Relaxed surfaces of SSe3Mg4 (R-3m)

Miller indices refer to the conventional cell with roughly a = 3.8 Å, c = 37.3 Å. A slab's termination, or an adsorbate's site, needn't be the most stable one. Unless it was free, the lattice is the bulk crystal's, which may come from another functional.

A (01-18) slab (16 Mg, 4 S and 12 Se atoms), relaxed in r2SCAN+rVV10:
32
Lattice="3.8105 0 0 0 15.2427 0 0 0 22.503" pbc="T T F"
Se 1.905 1.919 7.033
Se 1.905 13.27 7.044
Se 1.905 5.79 7.099
Mg 0 3.856 7.313
S 1.905 9.498 7.278
Mg 0 15.212 7.298
Mg 0 7.695 7.444
Mg 0 11.332 7.383
Mg 1.905 1.92 9.759
Mg 1.905 5.798 9.846
Mg 1.905 13.315 9.782
Se 0 3.856 9.926
Mg 1.905 9.455 9.854
Se 0 15.237 9.916
S 0 7.613 9.971
Se 0 11.403 9.981
Se 1.905 1.935 12.522
S 1.905 5.726 12.532
Mg 0 3.884 12.649
Se 1.905 9.483 12.577
Se 1.905 13.344 12.587
Mg 0 0.024 12.721
Mg 0 7.541 12.657
Mg 0 11.419 12.744
Mg 1.905 2.007 15.12
Mg 1.905 5.644 15.059
S 0 3.841 15.225
Mg 1.905 9.483 15.19
Mg 1.905 13.369 15.205
Se 0 7.549 15.404
Se 0 0.069 15.459
Se 0 11.42 15.47

A (0 1 -1 11) slab (40 Mg, 10 S and 30 Se atoms), relaxed in r2SCAN+rVV10:
80
Lattice="7.621 0 0 1.9053 17.3583 0 0 0 26.1505" pbc="T T F"
Se 7.622 13.847 6.805
Mg 5.98 15.61 7.586
Mg 9.263 15.61 7.585
Se 3.811 17.141 7.591
Se 5.716 0.228 7.724
Mg 3.77 1.843 8.355
Mg 7.662 1.843 8.354
S 1.905 3.523 8.46
S 5.715 3.623 8.46
Mg 3.831 5.369 8.833
Mg 7.601 5.367 8.833
Se 1.903 7.253 8.755
Se 5.721 7.306 8.769
Mg 7.62 12.954 9.247
Mg 3.811 9.135 9.29
Mg 7.621 9.147 9.309
Se 1.929 11.058 9.332
Se 5.688 11.075 9.337
Mg 3.81 12.865 9.957
Se 1.927 14.855 10.076
Se 5.697 14.862 10.08
Mg 3.811 16.77 10.364
Mg 7.62 16.843 10.483
S 3.789 1.228 10.791
S 7.641 1.225 10.79
Mg 5.717 3.117 10.971
Mg 1.904 3.088 11.076
Se 3.808 4.994 11.4
Se 7.624 4.994 11.398
Mg 1.911 6.912 11.487
Mg 5.71 6.916 11.505
Se 3.808 8.789 11.892
Se 7.623 8.771 11.895
Mg 1.875 10.723 12.026
Mg 5.746 10.724 12.022
Se 7.622 12.602 12.42
Se 3.81 12.599 12.525
Mg 1.865 14.504 12.781
Mg 5.757 14.504 12.781
S 3.81 16.298 13.087
S 7.622 16.33 13.063
Mg 3.769 0.766 13.37
Mg 7.662 0.765 13.37
Se 5.716 2.67 13.626
Se 1.904 2.667 13.731
Mg 3.781 4.545 14.128
Mg 7.651 4.547 14.124
Se 1.903 6.498 14.256
Se 5.718 6.48 14.258
Mg 3.816 8.353 14.645
Mg 7.615 8.357 14.664
Se 1.902 10.275 14.752
Se 5.718 10.275 14.751
Mg 7.622 12.181 15.074
Mg 3.809 12.152 15.179
S 1.885 14.044 15.36
S 5.737 14.041 15.359
Mg 3.812 15.785 15.668
Mg 7.621 15.858 15.786
Se 3.829 0.407 16.071
Se 7.599 0.415 16.074
Mg 5.716 2.404 16.193
Se 3.838 4.194 16.814
Se 7.597 4.211 16.818
Mg 1.905 6.122 16.841
Mg 1.906 2.316 16.903
Mg 5.716 6.134 16.86
Mg 1.925 9.903 17.317
Mg 5.695 9.901 17.317
Se 3.805 7.964 17.381
Se 7.623 8.016 17.396
S 3.812 11.647 17.691
S 7.621 11.746 17.69
Mg 1.864 13.427 17.796
Mg 5.756 13.426 17.796
Se 3.81 15.041 18.427
Se 7.621 15.486 18.56
Mg 2.168 17.017 18.566
Mg 5.451 17.017 18.565
Se 1.904 1.422 19.345

A (01-15) slab (32 Mg, 8 S and 24 Se atoms), relaxed in r2SCAN+rVV10:
64
Lattice="7.621 0 0 1.9053 13.607 0 0 0 26.3936" pbc="T T F"
Se 5.715 3.016 6.781
Mg 4.074 1.273 7.614
Mg 7.357 1.273 7.615
Se 3.811 13.359 7.675
Se 7.622 12.891 7.798
Mg 1.931 11.26 8.503
Mg 5.69 11.259 8.502
S 3.811 9.58 8.746
S 7.615 9.487 8.766
Mg 5.715 4.022 9.176
Se 3.795 5.949 9.292
Se 7.64 5.903 9.311
Mg 1.891 7.809 9.261
Mg 5.731 7.8 9.288
Mg 1.909 4.16 9.948
Se 3.793 2.179 10.078
Se 7.636 2.162 10.083
Mg 1.906 0.263 10.399
Mg 5.718 0.194 10.541
Se 1.925 11.987 10.977
Se 5.695 11.994 10.973
Mg 7.626 10.018 11.27
Mg 3.806 10.037 11.367
S 1.906 8.25 11.752
S 5.715 8.269 11.758
Mg 3.838 6.443 11.993
Mg 7.595 6.44 12.01
Se 5.714 4.576 12.408
Se 1.908 4.57 12.496
Mg 3.858 2.683 12.77
Mg 7.574 2.683 12.765
Se 1.906 0.821 13.193
Se 5.715 0.781 13.201
Mg 1.953 12.526 13.629
Mg 5.668 12.526 13.624
Se 7.618 10.639 13.898
Se 3.812 10.633 13.985
Mg 1.931 8.769 14.384
Mg 5.688 8.766 14.4
S 3.811 6.94 14.636
S 7.62 6.959 14.642
Mg 5.72 5.172 15.027
Mg 1.9 5.191 15.123
Se 3.831 3.215 15.421
Se 7.601 3.222 15.417
Mg 1.903 1.409 15.852
Mg 5.715 1.339 15.995
Se 1.89 13.047 16.311
Se 5.733 13.03 16.316
Mg 7.618 11.049 16.446
Mg 3.796 7.409 17.106
Mg 7.635 7.4 17.132
Se 1.886 9.306 17.082
Se 5.731 9.26 17.101
Mg 3.811 11.187 17.217
S 5.715 5.629 17.647
S 1.911 5.722 17.628
Mg 7.595 3.949 17.891
Mg 3.836 3.95 17.892
Se 1.905 2.318 18.596
Se 5.716 1.85 18.718
Mg 0.264 0.329 18.778
Mg 3.547 0.33 18.78
Se 3.811 12.193 19.613
